Relaxed structures: In0.8125Ga0.1875As/In0.125Al0.75Ga0.125As0.4375Sb0.5625 on In0.75Al0.25As(001)

Each layer is strained to the substrate's lattice, and an alloy is one quasirandom cell.

Bulk In0.125Al0.75Ga0.125As0.4375Sb0.5625, strained in its (001) plane (12 Al, 7 As, 2 Ga, 2 In and 9 Sb atoms), relaxed in r2SCAN+rVV10:
32
Lattice="8.4584 0 0 0 8.4584 0 0 0 11.9778" pbc="T T T"
Ga 4.249 0.098 0.586
Al 8.435 0.125 0.598
In 4.341 4.144 0.705
Al 8.325 4.11 0.72
Sb 2.132 8.443 2.126
Sb 6.323 0.055 2.211
Sb 2.034 4.26 2.22
As 6.42 4.171 2.298
Al 6.356 6.239 3.65
Al 6.261 2.216 3.788
Al 2.112 6.372 3.765
In 2.217 2.096 3.911
Sb 4.271 6.318 5.3
Sb 8.425 6.318 5.318
Sb 8.345 2.139 5.38
As 4.377 2.159 5.391
Al 4.371 0.107 6.766
Al 8.318 0.003 6.854
Al 4.259 4.137 6.872
Al 8.449 4.218 6.962
Sb 2.123 0.033 8.232
As 6.329 0.044 8.285
As 2.14 4.161 8.261
As 6.329 4.192 8.289
Al 6.34 6.35 9.529
Al 2.104 6.221 9.628
Al 6.347 2.115 9.714
Ga 2.101 2.183 9.791
As 4.253 2.068 11.085
Sb 4.261 6.399 11.092
As 8.417 2.157 11.155
Sb 8.406 6.308 11.167

A superlattice of the two layers (17 Al, 33 As, 8 Ga, 23 In and 15 Sb atoms), relaxed in r2SCAN:
96
Lattice="8.4584 0 0 0 8.4584 0 0 0 36.0401" pbc="T T T"
In 4.314 0.028 0.722
Ga 4.294 4.219 0.759
In 8.445 4.305 0.847
In 8.395 8.389 0.949
As 2.259 4.228 2.165
As 2.19 0.002 2.269
As 6.245 4.347 2.302
As 6.273 8.34 2.464
In 2.175 2.149 3.761
In 6.311 2.162 3.791
In 2.194 6.31 3.759
Ga 6.277 6.293 3.832
As 8.384 6.328 5.144
As 0.021 2.118 5.242
As 4.315 6.246 5.325
As 4.234 2.214 5.375
In 8.456 4.249 6.742
In 8.447 8.428 6.749
Ga 4.249 4.238 6.764
In 4.246 8.449 6.778
As 2.221 4.24 8.166
As 6.251 4.229 8.189
As 6.342 0.003 8.321
As 2.122 8.455 8.295
In 2.165 2.165 9.788
In 6.3 2.162 9.799
In 2.164 6.301 9.776
In 6.293 6.3 9.79
As 0.004 6.305 11.238
As 8.457 2.151 11.269
As 4.236 2.219 11.428
As 4.221 6.25 11.398
In 8.447 8.442 12.734
In 8.441 4.245 12.832
Ga 4.236 4.254 12.848
In 4.221 8.447 12.853
As 2.059 0.001 14.32
As 2.2 4.232 14.252
As 6.247 4.32 14.307
As 6.378 8.366 14.334
Ga 6.341 6.348 15.738
In 2.094 2.137 15.823
In 6.332 2.112 15.763
In 2.079 6.325 15.826
As 4.349 6.426 17.171
As 4.238 2.028 17.312
As 8.297 6.306 17.281
As 8.413 2.149 17.368
Ga 4.283 8.412 18.618
Al 8.389 8.445 18.603
Al 8.308 4.238 18.712
In 4.326 4.273 18.683
Sb 2.119 8.352 20.091
Sb 2.021 4.317 20.199
Sb 6.326 0.008 20.254
As 6.404 4.208 20.28
Al 6.256 2.226 21.743
Al 6.351 6.221 21.687
In 2.217 2.077 21.797
Al 2.101 6.365 21.806
Sb 8.36 2.143 23.309
As 4.358 2.16 23.325
Sb 4.265 6.314 23.309
Sb 8.416 6.314 23.333
Al 4.365 0.121 24.724
Al 8.314 0.024 24.813
Al 4.25 4.122 24.836
Al 8.452 4.198 24.925
Sb 2.119 0.038 26.183
As 6.324 0.052 26.23
As 2.136 4.154 26.218
As 6.329 4.181 26.235
Al 6.344 6.349 27.465
Al 2.103 6.221 27.57
Al 6.347 2.114 27.65
Ga 2.101 2.181 27.735
As 4.258 2.078 29.003
Sb 4.263 6.397 29.024
As 8.413 2.149 29.081
Sb 8.408 6.317 29.107
Ga 4.249 0.115 30.466
Al 8.438 0.137 30.517
In 4.345 4.138 30.614
Al 8.319 4.1 30.606
Sb 2.154 0.029 32.023
Sb 6.304 0.07 32.096
Sb 2.022 4.225 32.101
As 6.434 4.153 32.196
Al 6.359 6.248 33.494
Al 2.132 6.367 33.575
Al 6.259 2.206 33.706
In 2.231 2.113 33.864
Sb 4.269 6.245 35.108
Sb 8.451 6.387 35.078
Sb 8.333 2.086 35.297
As 4.4 2.236 35.328
